Relaxed structures: Im-3m W(111) on Cmc21 Ca3Ti2O7(100)

5 cells of W(111) on 3 of Ca3Ti2O7(100), with [1-21] along [011]; the film is strained by +2.9% and −1.0% in the plane and −0.5% along its normal. The learned potential PET-MAD placed the film on the substrate, for up to three pairs of terminations. DFT then relaxed up to 6 Å on each side of the interface, with the rest of the substrate held and the rest of the film rigid, and the same atoms of each slab alone.

The interface (Ca36O84Ti24W65), relaxed in r2SCAN+rVV10:
209
Lattice="5.3996 5.4357 0 -10.7991 5.4357 0 0 0 43.2" pbc="T T F"
O -3.701 2.784 6.651
O 1.698 2.784 6.651
O -7.094 5.501 6.652
O -1.694 5.501 6.652
O 3.705 5.501 6.652
O -3.701 8.219 6.651
Ca -1.449 3.181 6.863
Ca -9.342 5.895 6.862
Ca -3.943 5.895 6.862
Ca 1.457 5.895 6.862
Ca -6.848 8.617 6.863
Ca -1.449 8.617 6.863
O -0.248 1.801 8.274
O -5.148 4.52 8.275
O 0.252 4.52 8.275
O -5.648 7.237 8.274
O -0.248 7.237 8.274
O -5.148 9.956 8.275
Ti -4.05 2.978 8.505
Ti 1.35 2.978 8.505
Ti -6.745 5.697 8.507
Ti -1.346 5.697 8.507
Ti 4.054 5.697 8.507
Ti -4.05 8.413 8.505
O -7.853 4.013 8.809
O -2.453 4.013 8.809
O 2.946 4.013 8.809
O -8.344 6.73 8.808
O -2.944 6.73 8.808
O 2.455 6.73 8.808
Ca -1.36 2.73 10.47
O -4.431 3.008 10.455
O 0.969 3.008 10.455
Ca -9.436 5.445 10.47
Ca -4.036 5.445 10.47
Ca 1.363 5.445 10.47
O -6.367 5.726 10.454
O -0.968 5.726 10.454
O 4.432 5.726 10.454
Ca -6.759 8.165 10.47
Ca -1.359 8.165 10.47
O -4.431 8.444 10.455
O -7.89 4.061 12.079
O -2.491 4.061 12.079
O 2.909 4.061 12.079
O -8.308 6.779 12.079
O -2.909 6.779 12.079
O 2.491 6.779 12.079
Ti -4.052 2.946 12.374
Ti 1.348 2.946 12.374
Ti -6.748 5.663 12.374
Ti -1.348 5.663 12.374
Ti 4.052 5.664 12.374
Ti -4.052 8.381 12.374
O -0.211 1.768 12.611
O -5.189 4.486 12.611
O 0.211 4.486 12.611
O -5.61 7.203 12.611
O -0.211 7.203 12.611
O -5.189 9.921 12.611
Ca -1.393 3.125 14.086
Ca -9.406 5.843 14.086
Ca -4.006 5.843 14.086
Ca 1.393 5.843 14.086
Ca -6.793 8.561 14.086
Ca -1.393 8.561 14.086
O -3.713 2.821 14.28
O 1.687 2.821 14.28
O -7.086 5.539 14.28
O -1.687 5.539 14.28
O 3.713 5.539 14.28
O -3.713 8.257 14.28
O -1.013 2.821 16.313
O -9.786 5.539 16.313
O -4.387 5.539 16.313
O 1.013 5.539 16.313
O -6.413 8.257 16.313
O -1.013 8.257 16.313
Ca -4.093 3.125 16.507
Ca 1.306 3.125 16.507
Ca -6.706 5.843 16.507
Ca -1.306 5.843 16.507
Ca 4.093 5.843 16.507
Ca -4.093 8.561 16.507
O -2.911 1.768 17.981
O -7.888 4.486 17.981
O -2.489 4.486 17.981
O 2.911 4.486 17.981
O -8.31 7.203 17.981
O -2.911 7.203 17.981
Ti -1.352 2.946 18.219
Ti -9.447 5.663 18.219
Ti -4.048 5.663 18.219
Ti 1.352 5.663 18.219
Ti -6.751 8.381 18.219
Ti -1.352 8.381 18.219
O -0.209 1.343 18.514
O -5.191 4.061 18.514
O 0.209 4.061 18.514
O -5.609 6.779 18.514
O -0.209 6.779 18.514
O -5.191 9.497 18.514
Ca -6.697 5.438 20.143
Ca 4.105 5.403 20.107
Ca -4.068 8.136 20.119
O -7.12 8.452 20.103
Ca -4.17 2.715 20.177
Ca 1.372 2.739 20.155
O -1.797 3.003 20.211
Ca -1.332 5.445 20.168
O -3.685 5.715 20.182
O 1.724 5.736 20.169
O -9.053 5.768 20.167
O -1.672 8.42 20.196
O -5.64 6.806 21.719
O -5.097 9.516 21.723
O -0.198 6.712 21.827
O -5.197 4.068 21.923
O 0.181 4.076 21.91
O -0.247 1.381 21.994
Ti 1.463 5.549 22.005
Ti -9.406 5.569 21.985
Ti -1.527 2.893 22.054
O 3.087 4.622 22.077
Ti -4.069 5.736 22.051
Ti -1.305 8.283 22.086
Ti -6.727 8.403 22.081
O -8.306 7.255 22.285
O -2.95 7.252 22.303
O -7.873 4.478 22.4
O -2.553 4.551 22.392
O -3.027 1.786 22.464
Ca 0.991 2.693 23.728
Ca -0.964 5.512 23.82
Ca -6.966 6.039 23.791
Ca 4.028 5.701 23.896
O -6.341 8.486 23.879
Ca -3.982 8.516 23.901
Ca -4.077 3.418 23.964
O -1.322 3.043 24.108
O -9.666 5.619 24.059
O -4.667 5.908 24.077
O -0.887 7.926 24.068
O 1.582 4.896 24.158
W -1.742 3.181 26.026
W 2.14 4.503 25.996
W -9.488 5.513 26
W -4.95 6.296 25.987
W -0.903 7.748 26.005
W -5.905 9.052 26.733
W -6.976 4.743 26.849
W -2.551 5.787 26.838
W 1.688 6.966 26.847
W 0.633 2.519 26.918
W -1.197 0.677 27.633
W -4.397 3.989 27.636
W -7.657 7.25 27.648
W -3.396 8.358 27.611
W -0.107 5.128 27.657
W 2.41 4.357 28.637
W -9.468 5.433 28.639
W -5.128 6.522 28.625
W -1.879 3.268 28.659
W -0.831 7.643 28.652
W 0.621 2.541 29.527
W -6.939 4.721 29.501
W -2.619 5.814 29.499
W 1.7 6.904 29.498
W -5.862 9.065 29.456
W -1.18 0.731 30.39
W -4.409 4.003 30.395
W -0.093 5.098 30.4
W -7.646 7.261 30.388
W -3.341 8.35 30.386
W -1.89 3.277 31.307
W 2.429 4.364 31.307
W -9.45 5.451 31.307
W -5.13 6.538 31.307
W -0.811 7.625 31.307
W 0.63 2.555 32.222
W -6.929 4.729 32.222
W -2.61 5.816 32.222
W 1.71 6.903 32.222
W -5.849 9.078 32.222
W -1.17 0.745 33.123
W -4.41 4.006 33.123
W -0.09 5.093 33.123
W -7.649 7.267 33.123
W -3.33 8.354 33.123
W -1.891 3.28 34.053
W 2.428 4.367 34.053
W -9.451 5.454 34.053
W -5.131 6.542 34.053
W -0.811 7.629 34.053
W 0.632 2.562 34.967
W -6.927 4.736 34.967
W -2.608 5.823 34.967
W 1.712 6.91 34.967
W -5.848 9.085 34.967
W -1.172 0.748 35.783
W -4.412 4.01 35.783
W -0.092 5.097 35.783
W -7.651 7.271 35.783
W -3.332 8.358 35.783
W -1.906 3.263 36.551
W 2.414 4.35 36.551
W -9.465 5.437 36.551
W -5.146 6.524 36.551
W -0.826 7.612 36.551

The strained slab of Im-3m W(111) alone (W65), relaxed in r2SCAN+rVV10:
65
Lattice="5.3996 5.4357 0 -10.7991 5.4357 0 0 0 24" pbc="T T F"
W -1.878 3.316 6.822
W 2.442 4.404 6.822
W -9.437 5.491 6.822
W -5.118 6.578 6.822
W -0.798 7.665 6.822
W 0.633 2.581 7.538
W -6.926 4.755 7.538
W -2.607 5.842 7.538
W 1.713 6.929 7.538
W -5.847 9.104 7.538
W -1.173 0.77 8.248
W -4.413 4.031 8.248
W -0.093 5.118 8.248
W -7.653 7.293 8.248
W -3.333 8.38 8.248
W -1.887 3.305 9.288
W 2.433 4.392 9.288
W -9.446 5.479 9.288
W -5.127 6.567 9.288
W -0.807 7.654 9.288
W 0.631 2.576 10.161
W -6.928 4.75 10.161
W -2.609 5.838 10.161
W 1.711 6.925 10.161
W -5.849 9.099 10.161
W -1.167 0.769 11.072
W -4.406 4.03 11.072
W -0.087 5.117 11.072
W -7.646 7.292 11.072
W -3.326 8.379 11.072
W -1.884 3.305 12.001
W 2.436 4.392 12.001
W -9.444 5.479 12.001
W -5.124 6.566 12.001
W -0.804 7.653 12.001
W 0.636 2.583 12.917
W -6.923 4.757 12.917
W -2.603 5.845 12.917
W 1.716 6.932 12.917
W -5.843 9.106 12.917
W -1.163 0.773 13.818
W -4.403 4.034 13.818
W -0.084 5.121 13.818
W -7.643 7.296 13.818
W -3.323 8.383 13.818
W -1.885 3.308 14.747
W 2.435 4.395 14.747
W -9.444 5.482 14.747
W -5.125 6.57 14.747
W -0.805 7.657 14.747
W 0.638 2.59 15.661
W -6.921 4.764 15.661
W -2.602 5.851 15.661
W 1.718 6.939 15.661
W -5.841 9.113 15.661
W -1.166 0.777 16.477
W -4.405 4.038 16.477
W -0.086 5.125 16.477
W -7.645 7.3 16.477
W -3.326 8.387 16.477
W -1.9 3.291 17.245
W 2.42 4.378 17.245
W -9.459 5.465 17.245
W -5.139 6.553 17.245
W -0.82 7.64 17.245
